Relaxed surfaces of CaHf3B8 (P6/mmm)

Miller indices refer to the conventional cell with roughly a = 6.3 Å, c = 3.6 Å. A slab's termination, or an adsorbate's site, needn't be the most stable one. Unless it was free, the lattice is the bulk crystal's, which may come from another functional.

A (20-21) slab (40 B, 5 Ca and 15 Hf atoms), relaxed in r2SCAN:
60
Lattice="6.3494 0 0 3.1747 8.9833 0 0 0 24.5091" pbc="T T F"
Ca 6.349 5.642 7.369
B 1.624 3.682 7.739
B 4.725 3.682 7.739
B 3.175 8.265 7.715
B 6.349 8.331 7.739
Hf 1.572 1.137 7.946
Hf 4.778 1.137 7.946
Hf 3.175 5.588 7.955
B 6.349 3.105 8.245
B 4.74 7.673 8.239
B 7.959 7.673 8.239
B 3.175 3.108 8.288
B 3.175 1.972 9.706
B 6.349 1.965 9.717
B 4.754 6.423 9.677
B 7.945 6.423 9.677
Hf 1.578 3.94 10.102
Hf 4.772 3.94 10.102
Ca 6.349 8.409 10.132
Hf 3.175 8.42 10.153
B 1.552 1.407 10.422
B 4.797 1.407 10.422
B 3.175 5.891 10.401
B 6.349 5.863 10.416
B 3.175 4.811 11.84
B 1.547 0.264 11.933
B 4.802 0.264 11.933
B 6.349 4.784 11.875
Ca 3.175 2.252 12.255
Hf 6.349 2.252 12.255
Hf 4.762 6.743 12.255
Hf 7.937 6.743 12.255
B 1.547 4.239 12.576
B 4.802 4.239 12.576
B 3.175 8.702 12.634
B 6.349 8.675 12.669
B 1.552 3.096 14.087
B 4.797 3.096 14.087
B 3.175 7.623 14.093
B 6.349 7.596 14.108
Hf 1.578 0.563 14.407
Hf 4.772 0.563 14.407
Ca 3.175 5.078 14.377
Hf 6.349 5.066 14.356
B 3.175 2.531 14.803
B 6.349 2.538 14.792
B 4.771 7.063 14.832
B 7.928 7.063 14.832
B 3.175 1.395 16.221
B 6.349 1.398 16.264
B 4.785 5.813 16.27
B 7.914 5.813 16.27
Hf 1.572 3.367 16.563
Hf 4.778 3.367 16.563
Hf 6.349 7.898 16.554
B 1.624 0.821 16.77
B 4.725 0.821 16.77
B 3.175 5.156 16.77
B 6.349 5.221 16.794
Ca 3.175 7.845 17.14

A (11-21) slab (40 B, 5 Ca and 15 Hf atoms), relaxed in r2SCAN with the first 24 atoms held:
60
Lattice="7.2754 0 0 -1.0367 7.2011 0 0 0 25.6992" pbc="T T F"
B 5.753 5.208 11.033
B 4.335 6.436 11.033
Hf 0.349 0.402 11.061
B 2.601 1.57 11.088
B 1.183 2.798 11.088
Ca 3.468 4.003 11.061
B 2.601 0.203 12.244
Hf 4.853 1.403 12.244
B -0.17 2.603 12.244
B 5.753 3.776 12.244
Hf 0.697 5.004 12.244
B 2.917 6.232 12.244
B 1.248 0.008 13.4
B -0.17 1.237 13.4
Hf 2.083 2.404 13.428
Ca 5.202 6.005 13.428
B 4.335 3.571 13.455
B 2.917 4.8 13.455
B 5.688 1.032 14.611
B 4.335 2.205 14.611
Hf 6.587 3.405 14.611
B 1.564 4.605 14.611
B 0.211 5.777 14.611
Hf 2.431 7.005 14.611
Hf 4.562 1.026 7.65
Hf 0.365 4.661 7.65
B 6.589 2.288 7.709
B 5.416 3.414 7.704
B 2.607 5.847 7.704
B 1.326 6.848 7.709
Ca 1.736 2.004 8.34
B 6.718 0.782 8.655
B 4.001 3.229 8.675
B 2.626 4.42 8.675
Hf 4.849 5.597 8.692
B -0.183 6.761 8.655
B 5.374 0.609 9.897
B 4 1.774 9.882
B 1.186 4.212 9.882
B -0.163 5.406 9.897
Hf 6.26 3.001 9.963
Hf 2.078 6.623 9.963
Ca 0.697 0.804 15.696
Hf 3.803 4.39 15.73
B 2.965 2.014 15.81
B 1.571 3.221 15.81
B 6.068 5.559 15.799
B 4.638 6.798 15.799
B 2.944 0.587 16.99
Hf 5.222 1.839 16.959
B 0.162 2.998 16.99
B 6.104 4.196 17.006
Hf 1.077 5.43 16.959
B 3.284 6.639 17.006
B 1.413 0.343 17.962
B 0.138 1.448 17.962
B 4.641 4.106 17.951
B 3.403 5.179 17.951
Hf 5.524 6.376 18.056
Ca 2.395 2.765 18.577

A (30-31) slab (56 B, 7 Ca and 21 Hf atoms), relaxed in r2SCAN with the first 30 atoms held:
84
Lattice="6.3494 0 0 3.1747 11.9907 0 0 0 26.4027" pbc="T T F"
B 6.349 11.907 11.544
Hf 1.587 1.896 11.582
Hf 4.762 1.896 11.582
B 3.175 3.894 11.582
B 6.349 3.874 11.62
B 3.175 11.888 11.582
B 4.725 7.461 12.416
B 7.974 7.461 12.416
Hf 3.175 9.469 12.396
Ca 6.349 9.469 12.396
B 4.725 11.477 12.377
B 7.974 11.477 12.377
B 3.175 3.073 13.173
B 6.349 3.053 13.211
Hf 1.587 5.052 13.211
Hf 4.762 5.052 13.211
B 6.349 7.031 13.249
B 3.175 7.05 13.211
Ca 3.175 0.635 14.025
Hf 6.349 0.635 14.025
B 1.55 2.643 14.006
B 4.799 2.643 14.006
B 4.725 10.617 14.044
B 7.974 10.617 14.044
B 3.175 6.229 14.802
B 6.349 6.21 14.84
Hf 4.762 8.208 14.84
Hf 7.937 8.208 14.84
B 3.175 10.207 14.84
B 6.349 10.187 14.878
Ca 3.175 11.984 7.158
Hf 6.349 11.874 7.649
B 4.79 10.072 7.72
B 7.909 10.072 7.72
B 3.175 9.587 8.333
Hf 4.747 7.598 8.367
Hf 7.952 7.598 8.367
B 6.349 9.59 8.363
B 3.175 5.719 8.473
B 6.349 5.801 8.488
Ca 6.349 3.162 8.752
B 1.614 5.245 9.107
B 4.736 5.245 9.107
B 1.633 1.117 9.196
B 4.717 1.117 9.196
Hf 3.175 3.194 9.222
B 6.349 0.741 9.937
B 6.349 8.736 9.944
B 3.175 0.729 9.971
B 3.175 8.724 9.96
Hf 4.752 10.742 10.006
Hf 7.947 10.742 10.006
B 1.595 4.276 10.758
B 4.754 4.276 10.758
Hf 3.175 6.319 10.831
Ca 6.349 6.31 10.822
B 4.728 8.306 10.751
B 7.971 8.306 10.751
Ca 3.175 3.798 15.595
Hf 6.349 3.793 15.585
B 1.551 1.789 15.697
B 4.798 1.789 15.697
B 1.58 5.839 15.662
B 4.77 5.839 15.662
B 6.349 9.326 16.448
B 3.175 1.356 16.53
B 6.349 1.38 16.475
B 3.175 9.328 16.463
Hf 4.75 11.287 16.483
Hf 7.949 11.287 16.483
B 4.797 8.882 17.1
B 7.902 8.882 17.1
Hf 6.349 6.999 17.222
B 1.567 4.938 17.279
B 4.782 4.938 17.279
B 3.175 4.414 17.909
B 6.349 4.471 17.927
Ca 3.175 7.069 17.865
Hf 1.577 2.665 18.059
Hf 4.772 2.665 18.059
B 3.175 0.555 18.203
B 6.349 0.579 18.173
B 1.587 0.349 18.615
B 4.763 0.349 18.615

A (21-31) slab (48 B, 6 Ca and 18 Hf atoms), relaxed in r2SCAN with the first 28 atoms held:
72
Lattice="7.2754 0 0 0.6974 9.5022 0 0 0 26.0469" pbc="T T F"
B 1.183 3.896 11.098
B 1.564 8.645 11.07
B 2.601 2.707 11.404
B 2.917 7.51 11.362
Hf 0.349 1.569 11.668
Hf 0.697 6.32 11.668
B 5.372 0.432 11.932
B 5.753 5.131 11.974
B 7.487 8.744 12.238
B 7.106 3.995 12.266
Hf 4.853 2.833 12.564
Ca 5.202 7.584 12.564
B 2.601 1.671 12.863
B 2.917 6.424 12.891
B 3.954 0.536 13.155
B 4.335 5.235 13.197
Hf 2.083 4.097 13.461
Hf 2.431 8.848 13.461
B 7.106 2.96 13.725
B 7.487 7.659 13.767
B 1.248 1.77 14.031
B 1.564 6.523 14.059
Ca 6.239 0.61 14.358
Hf 6.587 5.361 14.358
B 4.335 4.199 14.657
B 4.651 8.952 14.685
B 5.688 3.064 14.949
B 6.069 7.763 14.991
B 5.744 8.24 7.755
B 6.883 7.193 8.002
Hf 4.579 1.277 8.221
Hf 4.833 6.028 8.19
Ca 1.574 2.566 8.433
B 2.326 0.104 8.569
B 2.725 4.962 8.55
B 4.017 3.776 8.731
B 4.303 8.487 8.65
Hf 2.087 7.312 8.993
B 7.149 6.061 9.235
B 6.712 1.36 9.376
B 0.888 0.232 9.573
B 1.243 4.986 9.571
Hf 6.221 3.768 9.898
Hf 6.618 8.586 9.912
B 3.971 2.599 10.167
B 4.335 7.394 10.156
B 5.362 1.461 10.503
B 5.767 6.2 10.457
Hf 3.132 0.326 10.797
Ca 3.471 5.055 10.842
Hf 3.453 1.868 15.179
Hf 3.789 6.61 15.226
B 1.252 0.686 15.554
B 1.54 5.476 15.562
B 3.308 9.046 15.847
B 2.97 4.293 15.864
Hf 1.042 7.837 16.143
Ca 0.671 3.155 16.378
B 6.023 6.686 16.42
B 5.675 1.916 16.457
B 7.359 5.571 16.606
B 7.067 0.773 16.759
Hf 5.16 4.414 17.002
Hf 5.562 9.121 17.034
B 3.081 3.116 17.25
B 3.381 7.944 17.418
B 4.315 1.988 17.467
B 4.645 6.762 17.47
Hf 2.174 0.898 17.837
B 0.787 9.273 18.063
Ca 2.292 5.557 18.305
B 1.968 8.301 18.289

A (11-21) slab (80 B, 10 Ca and 30 Hf atoms), relaxed in r2SCAN:
120
Lattice="9.5277 0 0 0 10.9976 0 0 0 26.9104" pbc="T T F"
Ca 5.393 0 7.155
Hf 0.6 0 7.661
B 2.934 0.823 7.769
B 7.886 0.841 7.761
B 2.934 10.175 7.769
B 7.886 10.156 7.761
B 1.861 1.824 8.748
B 6.679 1.868 8.721
B 6.679 9.129 8.721
B 1.861 9.174 8.748
Hf 4.253 2.668 8.786
Hf 8.992 2.734 8.768
Hf 4.253 8.329 8.786
Hf 8.992 8.264 8.768
B 1.796 3.504 8.898
B 6.674 3.59 8.865
B 6.674 7.407 8.865
B 1.796 7.493 8.898
Ca 3.199 5.499 9.52
B 5.631 4.531 9.846
Hf 7.926 5.499 9.848
B 5.631 6.467 9.846
B 0.804 0.917 9.929
B 5.524 0.915 9.894
B 0.788 4.544 9.86
B 0.788 6.453 9.86
B 0.804 10.081 9.929
B 5.524 10.083 9.894
Hf 3.193 0 9.999
Ca 7.916 0 10.029
B 4.491 3.634 11.044
B 4.491 7.363 11.044
B 4.499 1.835 11.081
B 9.257 1.882 11.102
Hf 2.125 2.727 11.116
B 9.261 3.668 11.075
B 9.261 7.329 11.075
Hf 2.125 8.271 11.116
B 9.257 9.116 11.102
B 4.499 9.162 11.081
Hf 6.888 2.718 11.156
Hf 6.888 8.28 11.156
B 3.415 4.574 12.237
B 8.226 4.57 12.212
Hf 1.066 5.499 12.21
Ca 5.813 5.499 12.218
B 3.415 6.423 12.237
B 8.226 6.428 12.212
Ca 1.064 0 12.306
Hf 5.83 0 12.32
B 3.485 0.938 12.274
B 3.485 10.059 12.274
B 8.186 0.937 12.352
B 8.186 10.061 12.352
B 2.393 3.672 13.427
B 2.393 7.325 13.427
B 7.149 1.826 13.483
B 2.404 1.876 13.453
Hf 0.007 2.749 13.455
Hf 4.771 2.749 13.455
B 7.138 3.623 13.457
B 7.138 7.375 13.457
Hf 0.007 8.248 13.455
Hf 4.771 8.248 13.455
B 2.404 9.121 13.453
B 7.149 9.171 13.483
B 1.356 4.562 14.558
B 6.058 4.56 14.636
Hf 3.712 5.499 14.591
Ca 8.478 5.499 14.604
B 1.356 6.436 14.558
B 6.058 6.437 14.636
Ca 3.729 0 14.693
Hf 8.476 0 14.7
B 1.317 0.929 14.699
B 6.127 0.924 14.673
B 1.317 10.069 14.699
B 6.127 10.073 14.673
B 0.281 1.831 15.835
Hf 2.654 2.781 15.754
Hf 7.417 2.772 15.794
B 0.285 3.617 15.808
B 5.043 3.663 15.83
B 5.043 7.334 15.83
B 0.285 7.381 15.808
Hf 2.654 8.216 15.754
Hf 7.417 8.225 15.794
B 0.281 9.167 15.835
B 5.052 1.864 15.867
B 5.052 9.133 15.867
Ca 1.626 5.499 16.881
Hf 6.349 5.499 16.911
B 4.018 4.584 17.017
B 8.738 4.582 16.981
B 4.018 6.414 17.017
B 8.738 6.415 16.981
Hf 1.616 0 17.062
B 3.911 0.968 17.065
B 8.754 0.955 17.051
B 3.911 10.03 17.065
B 8.754 10.043 17.051
Ca 6.343 0 17.39
B 2.868 1.909 18.046
B 7.746 1.994 18.012
B 7.746 9.003 18.012
B 2.868 9.089 18.046
Hf 0.55 2.765 18.143
Hf 5.289 2.83 18.125
Hf 0.55 8.233 18.143
Hf 5.289 8.167 18.125
B 2.863 3.631 18.189
B 7.681 3.675 18.162
B 7.681 7.322 18.162
B 2.863 7.367 18.189
B 1.657 4.657 19.149
B 6.608 4.676 19.141
B 1.657 6.34 19.149
B 6.608 6.322 19.141
Hf 8.942 5.499 19.25
Ca 4.149 5.499 19.755
